Relaxed structures from a DFT study of the etch step (*O)3SiF + HF(g) + iPrOH(g) → (*O)2SiF2 + *OH + CH3(CH(CH3)(OH))(g) (HF breaking the Si-O back bond, with iPrOH as the proton's relay) on α-cristobalite SiO2(101) with 4.9 single silanols per nm²

They can include metastable forms, forms that only their symmetry keeps from distorting, and reference structures, such as a clean host or a free molecule. Many lattices were held, and may come from another functional. Learned potentials proposed many of the starting structures, and made any amorphous part.

A slab (1 F, 15 H, 63 O and 32 Si atoms), relaxed in r2SCAN+rVV10 with the first 40 atoms held:
111
Lattice="12.8567 0 0 -2.0524 12.6918 0 0 0 27.5" pbc="T T F"
H 7.08 2.814 6
H 3.353 5.987 6
H -0.375 9.16 6
H 8.755 12.333 6
H 1.73 0.184 6.474
H 10.859 3.357 6.474
H 7.132 6.53 6.474
H 3.405 9.703 6.474
O 5.86 1.102 7.332
O 2.133 4.275 7.332
O 11.262 7.448 7.332
O 7.535 10.621 7.332
Si 6.589 2.542 7.355
Si 2.862 5.715 7.355
Si -0.866 8.888 7.355
Si 8.264 12.061 7.355
Si 2.254 0.295 7.843
O 9.267 0.518 7.773
Si 11.383 3.467 7.843
O 5.539 3.691 7.773
Si 7.656 6.64 7.843
O 1.812 6.864 7.773
Si 3.929 9.813 7.843
O 10.941 10.037 7.773
O 0 2.816 7.898
O 9.129 5.989 7.898
O 5.402 9.162 7.898
O 1.675 12.335 7.898
Si 5.232 0.017 8.345
O 2.383 1.84 8.29
Si 1.505 3.19 8.345
O 11.512 5.013 8.29
Si 10.634 6.363 8.345
O 7.785 8.186 8.29
Si 6.907 9.536 8.345
O 4.058 11.358 8.29
O 7.806 2.577 8.414
O 4.078 5.75 8.414
O 0.351 8.923 8.414
O 9.481 12.096 8.414
Si 9.109 1.722 8.849
O 10.41 2.678 8.864
Si 5.378 4.891 8.853
O 6.68 5.848 8.865
Si 1.649 8.065 8.855
O 2.953 9.02 8.867
Si 10.777 11.237 8.851
O -0.772 12.188 8.867
O 5.259 0.629 9.839
O 1.541 3.836 9.821
O 10.674 7.015 9.817
O 6.902 10.166 9.834
O 5.191 4.298 10.345
O 10.539 10.664 10.341
O 8.939 1.153 10.351
O 1.439 7.499 10.354
O 0.14 2.125 11.225
O 9.192 5.351 11.196
Si 4.606 0.394 11.292
Si 0.883 3.565 11.263
Si 9.993 6.759 11.251
O 5.471 8.526 11.306
Si 6.273 9.931 11.301
O 1.759 11.674 11.295
O 3.59 1.606 11.617
O -0.165 4.746 11.601
O 8.981 7.965 11.589
O 5.276 11.154 11.665
Si 9.445 1.393 11.872
Si 5.679 4.516 11.876
Si 1.926 7.665 11.891
Si 11.06 10.837 11.863
O -0.328 10.185 12.003
O 10.906 0.763 12.124
O 7.156 3.905 12.112
O 3.399 7.046 12.085
O 9.566 2.961 12.237
O 5.792 6.083 12.235
Si 8.695 4.316 12.347
O 2.031 9.222 12.325
O -1.644 12.395 12.266
O 5.769 0.422 12.42
Si 12.462 1.1 12.37
O 2.044 3.606 12.389
O 11.149 6.749 12.383
Si 4.932 7.443 12.396
O 7.456 9.951 12.401
Si 1.19 10.598 12.363
Si -0.396 5.873 12.744
O 8.381 0.644 12.829
Si 3.362 2.741 12.753
O 4.64 3.728 12.837
O 0.881 6.862 12.835
Si 8.761 9.066 12.761
O 10.039 10.059 12.847
Si 5.082 12.323 12.759
O -0.16 1.794 13.827
O 8.91 5.023 13.802
O 1.331 11.33 13.814
O 5.048 8.038 13.895
H 0.75 1.761 14.162
O 3.003 2.03 14.175
H 9.81 4.974 14.157
O -0.757 5.152 14.16
H 5.926 8.23 14.244
O 8.442 8.327 14.17
F 4.922 11.689 14.193
H -0.399 4.269 14.312
H 8.689 7.397 14.251
H 3.442 1.194 14.372
H 1.421 10.769 14.589

A slab (2 F, 16 H, 63 O and 32 Si atoms), relaxed in r2SCAN+rVV10 with the first 40 atoms held:
113
Lattice="12.8567 0 0 -2.0524 12.6918 0 0 0 27.5" pbc="T T F"
H 7.08 2.814 6
H 3.353 5.987 6
H -0.375 9.16 6
H 8.755 12.333 6
H 1.73 0.184 6.474
H 10.859 3.357 6.474
H 7.132 6.53 6.474
H 3.405 9.703 6.474
O 5.86 1.102 7.332
O 2.133 4.275 7.332
O 11.262 7.448 7.332
O 7.535 10.621 7.332
Si 6.589 2.542 7.355
Si 2.862 5.715 7.355
Si -0.866 8.888 7.355
Si 8.264 12.061 7.355
Si 2.254 0.295 7.843
O 9.267 0.518 7.773
Si 11.383 3.467 7.843
O 5.539 3.691 7.773
Si 7.656 6.64 7.843
O 1.812 6.864 7.773
Si 3.929 9.813 7.843
O 10.941 10.037 7.773
O 0 2.816 7.898
O 9.129 5.989 7.898
O 5.402 9.162 7.898
O 1.675 12.335 7.898
Si 5.232 0.017 8.345
O 2.383 1.84 8.29
Si 1.505 3.19 8.345
O 11.512 5.013 8.29
Si 10.634 6.363 8.345
O 7.785 8.186 8.29
Si 6.907 9.536 8.345
O 4.058 11.358 8.29
O 7.806 2.577 8.414
O 4.078 5.75 8.414
O 0.351 8.923 8.414
O 9.481 12.096 8.414
Si 9.106 1.72 8.851
O 10.408 2.672 8.868
Si 5.379 4.893 8.851
O 6.679 5.85 8.862
Si 1.649 8.065 8.855
O 2.952 9.023 8.864
Si 10.779 11.237 8.853
O -0.772 12.19 8.864
O 1.52 3.852 9.813
O 10.65 7.036 9.81
O 6.955 10.15 9.828
O 5.274 0.618 9.851
O 5.203 4.296 10.34
O 10.564 10.675 10.349
O 8.904 1.126 10.352
O 1.447 7.5 10.353
H 5.373 11.972 10.766
O 0.019 2.237 11.23
Si 0.816 3.647 11.244
O 9.057 5.513 11.221
Si 9.932 6.875 11.242
Si 4.558 0.503 11.296
Si 6.222 10.009 11.264
O 5.409 8.616 11.361
O 5.19 11.258 11.39
O 1.722 11.787 11.374
O 3.522 1.733 11.505
O -0.196 4.87 11.539
O 8.973 8.133 11.547
Si 9.395 1.492 11.864
Si 5.652 4.566 11.876
Si 1.902 7.72 11.895
Si 11.038 10.925 11.878
O 9.561 3.085 12.054
O 3.365 7.098 12.145
O -0.352 10.295 12.101
O 10.83 0.837 12.182
O 7.119 3.951 12.171
O 5.762 6.142 12.182
O -1.694 12.501 12.21
Si 8.662 4.4 12.335
O 2.007 9.288 12.271
Si 12.394 1.187 12.376
O 1.964 3.676 12.385
O 11.085 6.832 12.38
Si 4.906 7.495 12.425
O 7.374 10.073 12.398
Si 1.188 10.67 12.418
O 5.668 0.672 12.453
Si 3.301 2.82 12.698
Si -0.448 5.963 12.712
Si 8.698 9.207 12.737
O 4.578 3.804 12.816
O 0.824 6.955 12.835
O 8.308 0.884 12.882
O 9.974 10.199 12.856
Si 6.875 0.53 13.492
O -0.191 1.855 13.837
O 8.944 4.998 13.82
O 5.06 8.027 13.942
O 1.396 11.319 13.896
O 2.945 2.081 14.105
H 9.866 4.979 14.117
O -0.815 5.203 14.107
O 8.356 8.44 14.128
H 0.723 1.799 14.157
F 4.841 11.807 14.174
H -0.401 4.349 14.281
H 8.758 7.58 14.294
H 5.945 8.26 14.251
H 3.554 1.423 14.455
H 1.629 10.727 14.615
F 6.563 1.549 14.658

A slab (2 F, 16 H, 63 O and 32 Si atoms), relaxed in r2SCAN+rVV10 with the first 40 atoms held:
113
Lattice="12.8567 0 0 -2.0524 12.6918 0 0 0 27.5" pbc="T T F"
H 7.08 2.814 6
H 3.353 5.987 6
H -0.375 9.16 6
H 8.755 12.333 6
H 1.73 0.184 6.474
H 10.859 3.357 6.474
H 7.132 6.53 6.474
H 3.405 9.703 6.474
O 5.86 1.102 7.332
O 2.133 4.275 7.332
O 11.262 7.448 7.332
O 7.535 10.621 7.332
Si 6.589 2.542 7.355
Si 2.862 5.715 7.355
Si -0.866 8.888 7.355
Si 8.264 12.061 7.355
Si 2.254 0.295 7.843
O 9.267 0.518 7.773
Si 11.383 3.467 7.843
O 5.539 3.691 7.773
Si 7.656 6.64 7.843
O 1.812 6.864 7.773
Si 3.929 9.813 7.843
O 10.941 10.037 7.773
O 0 2.816 7.898
O 9.129 5.989 7.898
O 5.402 9.162 7.898
O 1.675 12.335 7.898
Si 5.232 0.017 8.345
O 2.383 1.84 8.29
Si 1.505 3.19 8.345
O 11.512 5.013 8.29
Si 10.634 6.363 8.345
O 7.785 8.186 8.29
Si 6.907 9.536 8.345
O 4.058 11.358 8.29
O 7.806 2.577 8.414
O 4.078 5.75 8.414
O 0.351 8.923 8.414
O 9.481 12.096 8.414
Si 9.106 1.719 8.852
O 10.407 2.677 8.862
Si 5.378 4.891 8.855
O 6.68 5.846 8.864
Si 1.649 8.065 8.854
O 2.954 9.025 8.876
Si 10.78 11.239 8.85
O -0.77 12.19 8.867
O 5.26 0.643 9.836
O 1.528 3.843 9.817
O 10.65 7.014 9.821
O 6.91 10.147 9.834
O 8.929 1.142 10.349
O 5.184 4.296 10.345
O 10.578 10.669 10.347
O 1.44 7.5 10.353
O 0.052 2.184 11.217
Si 0.837 3.6 11.248
O 9.108 5.427 11.232
Si 4.585 0.442 11.28
Si 9.955 6.809 11.259
O 5.583 8.358 11.27
Si 6.225 9.853 11.27
O 1.881 11.649 11.331
O 3.45 1.569 11.532
H 4.152 10.595 11.451
O -0.18 4.81 11.569
O 8.98 8.05 11.586
O 5.047 10.933 11.571
Si 9.421 1.423 11.863
Si 5.656 4.439 11.891
Si 1.93 7.666 11.888
Si 11.066 10.897 11.874
O 7.144 3.84 12.103
O 3.4 7.041 12.076
O -0.307 10.284 12.07
O 10.864 0.766 12.152
O 9.587 3.005 12.152
O -1.655 12.464 12.24
Si 8.669 4.323 12.341
O 5.748 5.978 12.346
O 2.061 9.233 12.298
O 5.686 0.646 12.438
Si 12.414 1.146 12.37
O 1.997 3.615 12.38
O 11.118 6.784 12.388
Si 4.948 7.377 12.405
O 7.396 10.021 12.373
Si 1.23 10.615 12.407
Si 3.281 2.687 12.706
Si -0.42 5.913 12.733
Si 8.72 9.164 12.74
O 4.608 3.604 12.798
O 0.862 6.901 12.833
O 10.01 10.145 12.84
O 8.35 0.737 12.855
Si 6.895 0.563 13.478
O -0.196 1.838 13.825
O 8.874 4.963 13.823
O 5.041 8.063 13.866
O 1.38 11.28 13.889
O 2.894 1.959 14.112
O -0.769 5.171 14.139
H 0.716 1.791 14.154
H 9.774 4.917 14.176
H 5.917 8.274 14.213
O 8.373 8.444 14.155
H 3.313 1.116 14.322
H -0.396 4.294 14.289
H 8.762 7.582 14.337
F 4.738 11.908 14.291
H 2.094 10.946 14.441
F 6.66 1.706 14.539

A slab (2 F, 16 H, 63 O and 32 Si atoms), relaxed in r2SCAN+rVV10 with the first 40 atoms held:
113
Lattice="12.8567 0 0 -2.0524 12.6918 0 0 0 27.5" pbc="T T F"
H 7.08 2.814 6
H 3.353 5.987 6
H -0.375 9.16 6
H 8.755 12.333 6
H 1.73 0.184 6.474
H 10.859 3.357 6.474
H 7.132 6.53 6.474
H 3.405 9.703 6.474
O 5.86 1.102 7.332
O 2.133 4.275 7.332
O 11.262 7.448 7.332
O 7.535 10.621 7.332
Si 6.589 2.542 7.355
Si 2.862 5.715 7.355
Si -0.866 8.888 7.355
Si 8.264 12.061 7.355
Si 2.254 0.295 7.843
O 9.267 0.518 7.773
Si 11.383 3.467 7.843
O 5.539 3.691 7.773
Si 7.656 6.64 7.843
O 1.812 6.864 7.773
Si 3.929 9.813 7.843
O 10.941 10.037 7.773
O 0 2.816 7.898
O 9.129 5.989 7.898
O 5.402 9.162 7.898
O 1.675 12.335 7.898
Si 5.232 0.017 8.345
O 2.383 1.84 8.29
Si 1.505 3.19 8.345
O 11.512 5.013 8.29
Si 10.634 6.363 8.345
O 7.785 8.186 8.29
Si 6.907 9.536 8.345
O 4.058 11.358 8.29
O 7.806 2.577 8.414
O 4.078 5.75 8.414
O 0.351 8.923 8.414
O 9.481 12.096 8.414
Si 10.777 11.238 8.85
Si 9.107 1.719 8.851
O 10.408 2.677 8.863
Si 5.379 4.891 8.856
O 6.682 5.845 8.864
Si 1.65 8.067 8.853
O 2.955 9.018 8.868
O -0.771 12.188 8.868
O 5.262 0.633 9.838
O 1.534 3.837 9.82
O 10.668 7.014 9.819
O 6.898 10.168 9.83
O 10.552 10.665 10.342
O 8.934 1.147 10.352
O 5.191 4.309 10.355
O 1.434 7.515 10.358
O 0.089 2.15 11.221
O 9.132 5.409 11.211
O 5.651 8.299 11.236
Si 4.591 0.417 11.28
Si 0.857 3.576 11.255
Si 9.979 6.79 11.254
Si 6.243 9.816 11.261
O 1.828 11.656 11.34
O 3.475 1.565 11.532
O -0.175 4.771 11.584
O 8.996 8.02 11.586
O 5.035 10.863 11.551
Si 9.437 1.427 11.863
Si 5.667 4.43 11.901
Si 1.933 7.669 11.891
Si 11.053 10.865 11.867
O -0.331 10.217 12.035
O 7.161 3.84 12.103
O 3.414 7.06 12.052
O 10.876 0.762 12.151
O 9.611 3.007 12.159
Si 8.688 4.322 12.333
H 4.464 10.593 12.281
O -1.652 12.427 12.252
O 5.7 0.599 12.437
Si 12.433 1.119 12.372
O 2.019 3.602 12.385
O 5.742 5.959 12.394
O 11.139 6.761 12.385
Si 4.965 7.371 12.382
O 2.029 9.223 12.355
O 7.407 9.967 12.379
Si 1.193 10.606 12.391
Si 3.301 2.67 12.71
Si -0.402 5.887 12.737
O 4.631 3.581 12.809
O 0.887 6.864 12.832
Si 8.732 9.119 12.75
O 10.009 10.115 12.849
O 8.36 0.766 12.863
Si 6.911 0.521 13.474
O -0.175 1.809 13.828
O 8.892 4.984 13.808
O 5.048 8.126 13.814
O 1.341 11.347 13.841
H 0.743 1.778 14.143
O 2.914 1.932 14.112
H 9.792 4.936 14.162
O -0.757 5.159 14.151
H 5.924 8.298 14.183
O 8.405 8.382 14.162
F 4.819 11.811 14.199
H 3.322 1.076 14.293
H -0.394 4.278 14.301
H 8.717 7.478 14.283
F 6.637 1.592 14.596
H 1.28 10.806 14.632

A slab (2 F, 16 H, 63 O and 32 Si atoms), relaxed in r2SCAN+rVV10 with the first 40 atoms held:
113
Lattice="12.8567 0 0 -2.0524 12.6918 0 0 0 27.5" pbc="T T F"
H 7.08 2.814 6
H 3.353 5.987 6
H -0.375 9.16 6
H 8.755 12.333 6
H 1.73 0.184 6.474
H 10.859 3.357 6.474
H 7.132 6.53 6.474
H 3.405 9.703 6.474
O 5.86 1.102 7.332
O 2.133 4.275 7.332
O 11.262 7.448 7.332
O 7.535 10.621 7.332
Si 6.589 2.542 7.355
Si 2.862 5.715 7.355
Si -0.866 8.888 7.355
Si 8.264 12.061 7.355
Si 2.254 0.294 7.843
O 9.266 0.518 7.774
Si 11.383 3.467 7.843
O 5.539 3.691 7.774
Si 7.656 6.64 7.843
O 1.812 6.864 7.774
Si 3.929 9.813 7.843
O 10.942 10.037 7.774
O 0 2.816 7.898
O 9.129 5.989 7.898
O 5.402 9.162 7.898
O 1.675 12.335 7.898
Si 5.232 0.017 8.345
O 2.383 1.84 8.29
Si 1.505 3.19 8.345
O 11.512 5.013 8.29
Si 10.634 6.363 8.345
O 7.785 8.186 8.29
Si 6.907 9.536 8.345
O 4.058 11.358 8.29
O 7.806 2.577 8.414
O 4.078 5.75 8.414
O 0.351 8.923 8.414
O 9.48 12.096 8.414
Si 10.777 11.238 8.849
Si 9.107 1.719 8.852
O 10.408 2.676 8.864
Si 5.379 4.891 8.856
O 6.681 5.846 8.865
Si 1.65 8.067 8.853
O 2.956 9.019 8.87
O -0.771 12.189 8.869
O 5.261 0.634 9.839
O 1.533 3.838 9.821
O 10.667 7.016 9.819
O 6.903 10.167 9.83
O 10.555 10.661 10.34
O 8.934 1.143 10.351
O 5.191 4.308 10.354
O 1.437 7.512 10.356
O 0.089 2.155 11.228
O 9.133 5.413 11.217
O 5.64 8.314 11.246
Si 4.592 0.421 11.283
Si 0.858 3.58 11.258
Si 9.978 6.795 11.256
Si 6.241 9.826 11.26
O 1.827 11.662 11.343
O 3.481 1.572 11.539
O 5.035 10.88 11.539
O -0.17 4.779 11.588
O 8.994 8.025 11.588
Si 9.44 1.425 11.86
Si 5.671 4.434 11.899
Si 1.937 7.671 11.888
Si 11.057 10.864 11.864
O -0.327 10.215 12.035
O 10.879 0.758 12.146
O 7.163 3.841 12.101
O 3.416 7.056 12.055
O 9.614 3.006 12.15
H 4.399 10.572 12.195
O -1.647 12.427 12.242
Si 8.691 4.32 12.333
O 2.042 9.227 12.34
O 5.704 0.597 12.437
Si 12.435 1.116 12.372
O 2.021 3.608 12.386
O 5.75 5.966 12.385
O 11.139 6.767 12.386
Si 4.965 7.373 12.387
O 7.407 9.98 12.376
Si 1.197 10.605 12.392
Si 3.306 2.679 12.715
Si -0.4 5.896 12.739
Si 8.729 9.128 12.748
O 4.634 3.592 12.811
O 0.887 6.877 12.832
O 10.011 10.118 12.847
O 8.365 0.764 12.863
Si 6.916 0.52 13.474
O -0.176 1.795 13.834
O 8.894 4.97 13.813
O 5.043 8.116 13.825
O 1.35 11.331 13.847
O 2.918 1.95 14.121
H 0.74 1.762 14.15
H 9.795 4.926 14.165
O -0.755 5.177 14.157
H 5.918 8.301 14.189
O 8.392 8.4 14.162
F 4.825 11.817 14.211
H 3.347 1.111 14.327
H -0.367 4.311 14.329
H 8.723 7.505 14.301
F 6.643 1.598 14.59
H 1.337 10.775 14.631

A slab (2 F, 16 H, 63 O and 32 Si atoms), relaxed in r2SCAN+rVV10 with the first 40 atoms held:
113
Lattice="12.8567 0 0 -2.0524 12.6918 0 0 0 27.5" pbc="T T F"
H 7.08 2.814 6
H 3.353 5.987 6
H -0.375 9.16 6
H 8.755 12.333 6
H 1.73 0.184 6.474
H 10.859 3.357 6.474
H 7.132 6.53 6.474
H 3.405 9.703 6.474
O 5.86 1.102 7.332
O 2.133 4.275 7.332
O 11.262 7.448 7.332
O 7.535 10.621 7.332
Si 6.589 2.542 7.355
Si 2.862 5.715 7.355
Si -0.866 8.888 7.355
Si 8.264 12.061 7.355
Si 2.254 0.295 7.843
O 9.267 0.518 7.773
Si 11.383 3.467 7.843
O 5.539 3.691 7.773
Si 7.656 6.64 7.843
O 1.812 6.864 7.773
Si 3.929 9.813 7.843
O 10.941 10.037 7.773
O 0 2.816 7.898
O 9.129 5.989 7.898
O 5.402 9.162 7.898
O 1.675 12.335 7.898
Si 5.232 0.017 8.345
O 2.383 1.84 8.29
Si 1.505 3.19 8.345
O 11.512 5.013 8.29
Si 10.634 6.363 8.345
O 7.785 8.186 8.29
Si 6.907 9.536 8.345
O 4.058 11.358 8.29
O 7.806 2.577 8.414
O 4.078 5.75 8.414
O 0.351 8.923 8.414
O 9.481 12.096 8.414
Si 5.378 4.893 8.848
Si 9.104 1.717 8.86
O 10.409 2.671 8.867
O 6.681 5.848 8.867
Si 1.651 8.066 8.854
O 2.955 9.022 8.867
Si 10.781 11.238 8.854
O -0.771 12.192 8.868
O 5.265 0.706 9.798
O 1.54 3.822 9.825
O 10.705 6.969 9.834
O 6.826 10.199 9.823
O 5.185 4.307 10.342
O 8.913 1.157 10.372
O 1.459 7.501 10.355
O 10.589 10.664 10.352
Si 4.606 0.49 11.246
O 0.12 2.106 11.224
O 9.237 5.262 11.2
Si 0.87 3.543 11.26
Si 10.05 6.665 11.27
O 5.632 8.422 11.332
Si 6.381 9.856 11.336
O 2.003 11.67 11.332
O 3.425 1.58 11.49
O -0.166 4.731 11.595
O 9.033 7.851 11.623
Si 9.434 1.349 11.897
Si 5.664 4.457 11.879
Si 1.977 7.663 11.883
Si -1.699 10.831 11.863
O 3.457 7.039 12.048
O -0.183 10.304 11.969
O 5.426 10.989 12.021
O 10.897 0.71 12.103
O 7.145 3.816 12.081
H 6.274 1.54 12.342
O 9.558 2.906 12.298
O 5.795 5.994 12.335
O 2.118 9.214 12.316
O 7.699 9.925 12.25
O -1.649 12.385 12.303
O 5.725 0.749 12.389
Si 12.444 1.08 12.371
O 2.019 3.601 12.402
Si 8.683 4.259 12.351
O 11.188 6.685 12.417
Si 4.986 7.395 12.419
Si 1.338 10.625 12.383
Si 3.304 2.667 12.699
O 4.632 3.598 12.784
Si -0.331 5.843 12.764
O 0.937 6.847 12.82
Si 8.912 9.004 12.751
O 10.233 9.934 12.84
O 8.379 0.637 12.904
Si 5.724 11.894 13.329
O -0.207 1.794 13.823
O 8.835 4.987 13.802
O 5.071 8.036 13.902
O 1.416 11.293 13.868
O 2.964 1.915 14.102
H 0.685 1.713 14.193
H 9.714 4.921 14.202
O -0.629 5.122 14.19
O 8.518 8.341 14.18
H 3.346 1.041 14.251
H -0.305 4.221 14.309
H 8.711 7.401 14.285
H 5.942 8.194 14.285
H 2.279 11.243 14.299
F 6.772 11.239 14.312
F 4.448 11.942 14.261
